Relaxed structures from a DFT study of these cases:
- atomic H on the stepped Ru(10-15) surface; 1.0 H atoms/nm²
- subsurface interstitial H under the stepped Ru(10-15) surface; 1.0 H atoms/nm²
- inward diffusion of H at the stepped Ru(10-15) surface; 1.0 H atoms/nm²
- outward diffusion of H at the stepped Ru(10-15) surface; 1.0 H atoms/nm²
- the transition state for diffusion of H into the stepped Ru(10-15) surface; 1.0 H atoms/nm²

They can include metastable forms, forms that only their symmetry keeps from distorting, and reference structures, such as a clean host or a free molecule. Many lattices were held, and may come from another functional. Learned potentials proposed many of the starting structures, and made any amorphous part.

A slab (1 H and 78 Ru atoms), relaxed in rev-vdW-DF2 with the first 21 atoms held:
79
Lattice="12.5576 0 0 -0.8766 8.0795 0 0 0 23.3" pbc="T T F"
Ru 1.042 0.113 5.5
Ru 0.75 2.806 5.5
Ru 0.458 5.499 5.5
Ru 6.737 2.093 5.634
Ru 6.444 4.787 5.634
Ru 6.152 7.48 5.634
Ru 11.262 1.222 6.303
Ru 10.97 3.915 6.303
Ru 10.678 6.608 6.303
Ru 4.691 0.509 6.437
Ru 4.399 3.202 6.437
Ru 4.107 5.895 6.437
Ru 8.925 2.331 7.106
Ru 8.632 5.024 7.106
Ru 8.34 7.717 7.106
Ru 2.354 1.618 7.24
Ru 2.061 4.311 7.24
Ru 1.769 7.004 7.24
Ru 6.879 0.746 7.909
Ru 6.587 3.439 7.909
Ru 6.295 6.133 7.909
Ru 0.293 0.031 7.95
Ru -0.291 5.416 7.95
Ru 0.002 2.723 7.951
Ru 4.537 1.854 8.661
Ru 4.244 4.548 8.662
Ru 3.952 7.241 8.663
Ru 10.531 1.144 8.794
Ru 10.239 3.836 8.794
Ru 9.946 6.53 8.788
Ru 2.496 0.271 9.494
Ru 2.207 2.964 9.493
Ru 1.913 5.656 9.494
Ru 8.189 2.252 9.611
Ru 7.9 4.94 9.616
Ru 7.607 7.643 9.617
Ru 0.147 1.376 10.258
Ru -0.145 4.072 10.258
Ru -0.433 6.764 10.251
Ru 6.143 0.667 10.427
Ru 5.852 3.357 10.427
Ru 5.556 6.053 10.429
Ru 10.374 2.489 11.09
Ru 10.087 5.165 11.072
Ru 9.792 7.894 11.072
Ru 3.799 1.774 11.232
Ru 3.506 4.466 11.233
Ru 3.211 7.159 11.232
Ru 8.338 0.908 11.907
Ru 8.046 3.596 11.906
Ru 7.718 6.287 11.892
Ru 1.753 0.189 12.018
Ru 1.461 2.882 12.016
Ru 1.169 5.575 12.019
H 9.576 6.489 12.537
Ru 6.003 2.015 12.701
Ru 5.713 4.708 12.698
Ru 5.419 7.401 12.698
Ru 11.984 1.311 12.826
Ru 11.694 3.99 12.826
Ru 11.44 6.695 12.831
Ru 3.926 0.426 13.534
Ru 3.634 3.117 13.533
Ru 3.341 5.813 13.536
Ru 9.644 2.411 13.628
Ru 9.325 5.048 13.724
Ru 9.021 7.841 13.722
Ru 1.572 1.532 14.238
Ru 1.28 4.225 14.237
Ru 0.994 6.917 14.246
Ru 7.559 0.815 14.367
Ru 7.265 3.519 14.367
Ru 6.968 6.206 14.379
Ru 11.896 2.658 14.98
Ru 11.594 5.339 14.978
Ru 11.302 8.052 14.978
Ru 5.319 1.938 15.121
Ru 5.03 4.63 15.117
Ru 4.74 7.328 15.118

A slab (1 H and 78 Ru atoms), relaxed in rev-vdW-DF2 with the first 21 atoms held:
79
Lattice="12.5576 0 0 -0.8766 8.0795 0 0 0 23.3" pbc="T T F"
Ru 1.042 0.113 5.5
Ru 0.75 2.806 5.5
Ru 0.458 5.499 5.5
Ru 6.737 2.093 5.634
Ru 6.444 4.787 5.634
Ru 6.152 7.48 5.634
Ru 11.262 1.222 6.303
Ru 10.97 3.915 6.303
Ru 10.678 6.608 6.303
Ru 4.691 0.509 6.437
Ru 4.399 3.202 6.437
Ru 4.107 5.895 6.437
Ru 8.925 2.331 7.106
Ru 8.632 5.024 7.106
Ru 8.34 7.717 7.106
Ru 2.354 1.618 7.24
Ru 2.061 4.311 7.24
Ru 1.769 7.004 7.24
Ru 6.879 0.746 7.909
Ru 6.587 3.439 7.909
Ru 6.295 6.133 7.909
Ru 0 2.723 7.95
Ru 0.292 0.029 7.951
Ru -0.293 5.418 7.95
Ru 4.537 1.854 8.66
Ru 4.244 4.548 8.659
Ru 3.952 7.24 8.661
Ru 10.531 1.142 8.792
Ru 10.238 3.838 8.793
Ru 9.945 6.529 8.797
Ru 2.495 0.271 9.496
Ru 2.203 2.963 9.492
Ru 1.911 5.656 9.495
Ru 8.192 2.252 9.614
Ru 7.901 4.946 9.614
Ru 7.609 7.637 9.613
Ru 0.146 1.375 10.255
Ru -0.146 4.071 10.255
Ru -0.434 6.763 10.263
Ru 6.146 0.666 10.428
Ru 5.853 3.359 10.427
Ru 5.563 6.052 10.428
Ru 10.361 2.487 11.078
Ru 10.083 5.18 11.095
Ru 9.791 7.876 11.094
Ru 3.796 1.773 11.23
Ru 3.504 4.465 11.229
Ru 3.212 7.159 11.23
Ru 8.343 0.904 11.905
Ru 8.049 3.598 11.905
Ru 7.76 6.292 11.906
Ru 1.75 0.19 12.02
Ru 1.462 2.881 12.022
Ru 1.167 5.572 12.019
Ru 6.008 2.015 12.695
Ru 5.715 4.708 12.696
Ru 5.423 7.399 12.694
Ru 11.979 1.312 12.815
Ru 11.689 3.985 12.815
Ru 11.398 6.688 12.844
Ru 3.927 0.427 13.532
Ru 3.644 3.117 13.527
Ru 3.345 5.807 13.531
Ru 9.632 2.408 13.642
Ru 9.341 5.1 13.633
Ru 9.049 7.794 13.635
Ru 1.566 1.531 14.236
Ru 1.275 4.222 14.236
Ru 0.998 6.917 14.23
Ru 7.561 0.818 14.36
Ru 7.269 3.512 14.361
Ru 6.977 6.207 14.362
Ru 11.876 2.653 14.96
Ru 11.605 5.366 15.004
Ru 11.318 8.024 15.005
Ru 5.33 1.937 15.114
Ru 5.038 4.633 15.116
Ru 4.744 7.323 15.113
H 11.083 6.654 16.17

A slab (1 H and 78 Ru atoms), relaxed in rev-vdW-DF2 with the first 21 atoms held:
79
Lattice="12.5576 0 0 -0.8766 8.0795 0 0 0 23.3" pbc="T T F"
Ru 1.042 0.113 5.5
Ru 0.75 2.806 5.5
Ru 0.458 5.499 5.5
Ru 6.737 2.093 5.634
Ru 6.444 4.787 5.634
Ru 6.152 7.48 5.634
Ru 11.262 1.222 6.303
Ru 10.97 3.915 6.303
Ru 10.678 6.608 6.303
Ru 4.691 0.509 6.437
Ru 4.399 3.202 6.437
Ru 4.107 5.895 6.437
Ru 8.925 2.331 7.106
Ru 8.632 5.024 7.106
Ru 8.34 7.717 7.106
Ru 2.354 1.618 7.24
Ru 2.061 4.311 7.24
Ru 1.769 7.004 7.24
Ru 6.879 0.746 7.909
Ru 6.587 3.439 7.909
Ru 6.295 6.133 7.909
Ru 0.292 0.031 7.952
Ru 0 2.722 7.952
Ru -0.291 5.417 7.953
Ru 4.536 1.855 8.661
Ru 4.246 4.546 8.661
Ru 3.954 7.243 8.66
Ru 10.532 1.145 8.793
Ru 10.24 3.836 8.793
Ru 9.946 6.53 8.793
Ru 2.492 0.276 9.491
Ru 2.202 2.958 9.491
Ru 1.906 5.657 9.495
Ru 8.194 2.252 9.615
Ru 7.901 4.946 9.616
Ru 7.608 7.639 9.616
Ru 0.146 1.377 10.261
Ru -0.147 4.07 10.257
Ru -0.44 6.763 10.258
Ru 6.148 0.675 10.429
Ru 5.857 3.352 10.429
Ru 5.584 6.058 10.409
Ru 10.375 2.49 11.091
Ru 10.081 5.181 11.091
Ru 9.788 7.876 11.091
Ru 3.797 1.773 11.243
Ru 3.48 4.436 11.217
Ru 3.183 7.186 11.221
Ru 8.343 0.907 11.905
Ru 8.051 3.599 11.904
Ru 7.77 6.294 11.91
Ru 1.753 0.191 12.019
Ru 1.46 2.879 12.019
Ru 1.161 5.574 12.02
H 4.433 5.919 12.015
Ru 6.016 2.016 12.707
Ru 5.745 4.684 12.715
Ru 5.446 7.432 12.718
Ru 11.976 1.303 12.826
Ru 11.69 3.995 12.825
Ru 11.396 6.691 12.825
Ru 3.926 0.435 13.553
Ru 9.636 2.41 13.643
Ru 3.637 3.111 13.55
Ru 9.341 5.1 13.65
Ru 3.32 5.811 13.596
Ru 9.047 7.796 13.65
Ru 1.565 1.532 14.235
Ru 1.276 4.224 14.236
Ru 0.987 6.918 14.235
Ru 7.575 0.824 14.378
Ru 7.281 3.513 14.376
Ru 6.994 6.208 14.376
Ru 11.881 2.654 14.974
Ru 11.587 5.35 14.972
Ru 11.299 8.043 14.974
Ru 5.333 1.938 15.129
Ru 5.046 4.629 15.133
Ru 4.753 7.331 15.136
